Relaxed crystal structures

SnWSe5 (P63mc), relaxed in r2SCAN+rVV10:
{"group": "P6_3mc", "cell": {"a": 3.451, "c": 34.525}, "sites": [["Sn", "2b", "1/3", "2/3", 0], ["W", "2b", "1/3", "2/3", 0.3106], ["Se", "2a", 0, 0, 0.1], ["Se", "2a", 0, 0, 0.1625], ["Se", "2a", 0, 0, 0.2639], ["Se", "2a", 0, 0, 0.3574], ["Se", "2b", "1/3", "2/3", 0.4506]]}

SnWSe5 (P1), relaxed in r2SCAN+rVV10:
{"group": "P1", "cell": {"a": 6.597, "b": 6.601, "c": 37.031, "alpha": 93.58, "beta": 91.18, "gamma": 120}, "sites": [["W", "1a", 0, 0, 0], ["W", "1a", 0.5008, 0, 0.0001], ["W", "1a", 0.0007, 0.4999, 0.0001], ["W", "1a", 0.4998, 0.4999, 0], ["Se", "1a", 0.1844, 0.3576, 0.0452], ["Se", "1a", 0.6845, 0.3582, 0.0452], ["Se", "1a", 0.1844, 0.858, 0.0452], ["Se", "1a", 0.6845, 0.8575, 0.0452], ["Se", "1a", 0.149, 0.3084, 0.9547], ["Se", "1a", 0.6499, 0.3091, 0.955], ["Se", "1a", 0.1501, 0.8091, 0.9552], ["Se", "1a", 0.649, 0.8083, 0.9548], ["W", "1a", 0.236, 0.4301, 0.1782], ["W", "1a", 0.7351, 0.4299, 0.1782], ["W", "1a", 0.2363, 0.9295, 0.1782], ["W", "1a", 0.7367, 0.9311, 0.1782], ["Se", "1a", 0.0525, 0.0722, 0.133], ["Se", "1a", 0.5519, 0.0723, 0.133], ["Se", "1a", 0.0513, 0.5717, 0.133], ["Se", "1a", 0.552, 0.573, 0.133], ["Se", "1a", 0.0883, 0.1213, 0.2233], ["Se", "1a", 0.587, 0.1215, 0.2235], ["Se", "1a", 0.0854, 0.62, 0.2233], ["Se", "1a", 0.5869, 0.6228, 0.2232], ["Sn", "1a", -0.0267, -0.1353, 0.3604], ["Sn", "1a", 0.3066, 0.5314, 0.3604], ["Sn", "1a", 0.6401, 0.1983, 0.3609], ["Se", "1a", 0.2921, -0.1564, 0.3176], ["Se", "1a", -0.0454, 0.1748, 0.3176], ["Se", "1a", 0.6234, 0.506, 0.3177], ["Se", "1a", 0.6565, -0.1132, 0.4034], ["Se", "1a", -0.0088, 0.556, 0.4034], ["Se", "1a", 0.322, 0.2215, 0.4034], ["Sn", "1a", 0.0389, -0.0432, 0.5298], ["Sn", "1a", 0.3722, 0.6236, 0.53], ["Sn", "1a", 0.7055, 0.2902, 0.5298], ["Se", "1a", 0.3559, -0.0668, 0.487], ["Se", "1a", 0.0227, 0.2674, 0.487], ["Se", "1a", 0.6883, 0.6, 0.487], ["Se", "1a", 0.7231, -0.0189, 0.5728], ["Se", "1a", 0.0548, 0.6471, 0.5727], ["Se", "1a", 0.3886, 0.3125, 0.5728], ["Se", "1a", -0.2188, 0.0688, 0.741], ["Sn", "1a", 0.0975, 1.0461, 0.698], ["Sn", "1a", 0.7651, 0.3799, 0.6982], ["Se", "1a", 0.4166, 0.0165, 0.6559], ["Se", "1a", 0.0895, 0.3647, 0.6557], ["Se", "1a", 0.7459, 0.6893, 0.6556], ["Se", "1a", 0.4293, -0.2882, 0.6986], ["Se", "1a", 0.1198, 0.7353, 0.7409], ["Se", "1a", 0.4453, 0.4021, 0.7409], ["Se", "1a", -0.15, -0.1892, 0.8208], ["Se", "1a", 0.4242, 0.2739, 0.8532], ["Se", "1a", 0.4267, -0.0561, 0.8714], ["Se", "1a", 0.4679, 0.7449, 0.8195], ["Se", "1a", 0.8295, 0.5594, 0.8658]]}

SnWSe5 (P3), relaxed in r2SCAN+rVV10:
{"group": "P3", "cell": {"a": 9.71, "c": 6.2}, "sites": [["W", "3d", 0.2964, 0.8146, 0.5], ["Sn", "3d", 0.7405, 0.1597, 0.5366], ["Se", "1a", 0, 0, 0.5036], ["Se", "1b", "1/3", "2/3", 0.8003], ["Se", "3d", 0.5929, 0.5295, 0.7633], ["Se", "3d", 0.0753, 0.8191, 0.7524], ["Se", "1c", "2/3", "1/3", 0.2672], ["Se", "3d", 0.38, 0.4768, 0.2507], ["Se", "3d", 0.9792, 0.2189, 0.2719]]}

SnWSe5 (P1), relaxed in r2SCAN+rVV10:
{"group": "P1", "cell": {"a": 5.813, "b": 6.472, "c": 20.886, "alpha": 91.95, "beta": 92.03, "gamma": 90.04}, "sites": [["W", "1a", 0, 0, 0], ["W", "1a", -0.0008, 0.4996, -0.0001], ["W", "1a", 0.4997, 0.248, 0.0001], ["W", "1a", 0.5, 0.7492, 0.0004], ["Se", "1a", 0.3408, 0.0072, 0.0802], ["Se", "1a", 0.3408, 0.5066, 0.08], ["Se", "1a", 0.8407, 0.2588, 0.0799], ["Se", "1a", 0.842, 0.7591, 0.0799], ["Se", "1a", 0.3206, -0.0105, 0.9201], ["Se", "1a", 0.3217, 0.4904, 0.9208], ["Se", "1a", 0.8202, 0.2406, 0.9199], ["Se", "1a", 0.8202, 0.7412, 0.9201], ["Sn", "1a", 0.1031, 0.2019, 0.2357], ["Sn", "1a", 0.6016, 0.7045, 0.232], ["Se", "1a", 0.6076, 0.1391, 0.2462], ["Se", "1a", 0.1025, 0.6354, 0.2472], ["Se", "1a", 0.1206, 0.1472, 0.3644], ["Se", "1a", 0.6173, 0.6504, 0.3598], ["Sn", "1a", 0.6179, 0.2209, 0.3741], ["Sn", "1a", 0.1188, 0.7182, 0.377], ["Se", "1a", 0.0242, 0.0176, 0.6115], ["Se", "1a", 0.281, 0.7388, 0.6009], ["Se", "1a", 0.5066, 0.7664, 0.5112], ["Se", "1a", 0.7795, 0.0404, 0.5203], ["Se", "1a", 0.06, 0.5175, 0.7742], ["Se", "1a", 0.302, 0.2345, 0.7548], ["Se", "1a", 0.5433, 0.2918, 0.6696], ["Se", "1a", 0.787, 0.5744, 0.6909]]}

Sn2Se7 (P-31m), relaxed in r2SCAN+rVV10:
{"group": "P-31m", "cell": {"a": 6.546, "c": 6.231}, "sites": [["Se", "1a", 0, 0, 0], ["Sn", "2c", "1/3", "2/3", 0], ["Se", "6k", 0.3284, 0, 0.2541]]}

SnWSe5 (P1), relaxed in r2SCAN+rVV10:
{"group": "P1", "cell": {"a": 6.634, "b": 6.598, "c": 19.855, "alpha": 97.55, "beta": 89.05, "gamma": 119.83}, "sites": [["W", "1a", 0, 0, 0], ["W", "1a", 0.5003, -0.0017, 0.0003], ["W", "1a", 0.0003, 0.4994, 0], ["W", "1a", 0.5013, 0.4996, -0.0002], ["Se", "1a", 0.1855, 0.3759, 0.0843], ["Se", "1a", 0.6837, 0.3732, 0.0846], ["Se", "1a", 0.1824, 0.8745, 0.0846], ["Se", "1a", 0.6843, 0.8742, 0.0849], ["Se", "1a", 0.1513, 0.2918, 0.9153], ["Se", "1a", 0.6506, 0.2896, 0.9158], ["Se", "1a", 0.1517, 0.7925, 0.9161], ["Se", "1a", 0.6511, 0.7912, 0.9151], ["Sn", "1a", 0.082, 0.0231, 0.3416], ["Sn", "1a", 0.4173, 0.6918, 0.3422], ["Sn", "1a", 0.7495, 0.3559, 0.3422], ["Se", "1a", 0.4027, -0.0152, 0.2613], ["Se", "1a", 0.0655, 0.3169, 0.262], ["Se", "1a", 0.7333, 0.6512, 0.2617], ["Se", "1a", 0.7645, 0.0618, 0.4231], ["Se", "1a", 0.0996, 0.7319, 0.4221], ["Se", "1a", 0.4321, 0.3942, 0.4217], ["Sn", "1a", 0.0505, -0.3037, 0.6638], ["Se", "1a", 0.317, 0.0697, 0.7452], ["Se", "1a", 0.6635, 1.0676, 0.71], ["Se", "1a", 0.9242, 0.4476, 0.7609], ["Se", "1a", 0.4363, 0.4242, 0.6234], ["Se", "1a", 0.7801, 0.7389, 0.5844], ["Se", "1a", 0.1758, 0.4928, 0.568]]}

Sn8W8Se41 (P1), no spin, relaxed in r2SCAN+rVV10:
{"group": "P1", "cell": {"a": 6.604, "b": 6.592, "c": 37.272, "alpha": 90.09, "beta": 87.27, "gamma": 119.94}, "sites": [["W", "1a", 0, 0, 0], ["W", "1a", 0.5, 0.0012, 0], ["W", "1a", 0.0001, 0.5011, -0.0001], ["W", "1a", 0.5003, 0.5009, 0.0002], ["Se", "1a", 0.1505, 0.3264, 0.0447], ["Se", "1a", 0.6516, 0.3269, 0.0448], ["Se", "1a", 0.1512, 0.8264, 0.0447], ["Se", "1a", 0.6511, 0.8272, 0.0448], ["Se", "1a", 0.1835, 0.3413, 0.9554], ["Se", "1a", 0.6821, 0.3425, 0.9552], ["Se", "1a", 0.1833, 0.842, 0.955], ["Se", "1a", 0.682, 0.8411, 0.9555], ["W", "1a", 0.1051, 0.3054, 0.1765], ["W", "1a", 0.6047, 0.3038, 0.1765], ["W", "1a", 0.1035, 0.8042, 0.1765], ["W", "1a", 0.6044, 0.8045, 0.1765], ["Se", "1a", -0.0465, -0.0208, 0.1318], ["Se", "1a", 0.4527, -0.022, 0.1318], ["Se", "1a", -0.0466, 0.4785, 0.1318], ["Se", "1a", 0.454, 0.4784, 0.1318], ["Se", "1a", -0.0781, -0.035, 0.2212], ["Se", "1a", 0.4204, -0.0378, 0.2212], ["Se", "1a", -0.0782, 0.4635, 0.2214], ["Se", "1a", 0.4233, 0.4635, 0.2212], ["Sn", "1a", 0.2067, 0.1078, 0.3571], ["Sn", "1a", 0.5401, 0.7745, 0.3571], ["Sn", "1a", 0.8732, 0.4411, 0.3576], ["Se", "1a", 0.5571, 0.1172, 0.3147], ["Se", "1a", 0.2195, 0.4482, 0.3147], ["Se", "1a", 0.8884, 0.7796, 0.3148], ["Se", "1a", 0.8582, 0.0993, 0.3998], ["Se", "1a", 0.193, 0.7684, 0.3998], ["Se", "1a", 0.5238, 0.4341, 0.3998], ["Sn", "1a", 0.1474, 0.0798, 0.5252], ["Sn", "1a", 0.4808, 0.7464, 0.525], ["Sn", "1a", 0.8142, 0.4131, 0.525], ["Se", "1a", 0.4954, 0.0871, 0.4826], ["Se", "1a", 0.1623, 0.4198, 0.4826], ["Se", "1a", 0.8297, 0.754, 0.4826], ["Se", "1a", 0.7984, 0.0725, 0.5676], ["Se", "1a", 0.1326, 0.7385, 0.5676], ["Se", "1a", 0.4666, 0.4067, 0.5676], ["Se", "1a", 0.0853, 0.0544, 0.6917], ["Sn", "1a", 0.4192, 0.7198, 0.6922], ["Sn", "1a", 0.7524, 0.386, 0.6919], ["Se", "1a", 0.4304, 0.0594, 0.6497], ["Se", "1a", 0.1023, 0.3894, 0.6497], ["Se", "1a", 0.7724, 0.7308, 0.6498], ["Se", "1a", 0.7448, 0.0471, 0.7339], ["Se", "1a", 0.0689, 0.717, 0.7345], ["Se", "1a", 0.3985, 0.3743, 0.7343], ["Se", "1a", 0.9072, 0.1809, 0.8742], ["Se", "1a", 0.8144, 0.3092, 0.8222], ["Se", "1a", 0.3995, 0.066, 0.8252], ["Se", "1a", 0.3666, 0.7033, 0.8092], ["Se", "1a", 0.4632, 0.5801, 0.8615], ["Se", "1a", 0.8781, 0.8204, 0.8576]]}

SnWSe5 (Pca21), relaxed in r2SCAN+rVV10:
{"group": "Pca2_1", "cell": {"a": 6.601, "b": 20.634, "c": 11.48}, "sites": [["Sn", "4a", 0.1579, 0.1315, 0], ["Sn", "4a", 0.1648, 0.8685, 0.1858], ["W", "4a", 0.0008, 0.5, 0.8419], ["W", "4a", 0.2494, 0.5002, 0.5919], ["Se", "4a", 0.0002, 0.5803, 0.1751], ["Se", "4a", 0.0008, 0.4192, 0.1754], ["Se", "4a", 0.0023, 0.0613, 0.8406], ["Se", "4a", 0.0255, 0.0878, 0.1917], ["Se", "4a", 0.0304, 0.8986, 0.9848], ["Se", "4a", 0.0986, 0.2539, 0.9958], ["Se", "4a", 0.1577, 0.2614, 0.7935], ["Se", "4a", 0.1651, 0.745, 0.2107], ["Se", "4a", 0.2488, 0.4199, 0.4258], ["Se", "4a", 0.2491, 0.581, 0.4252]]}
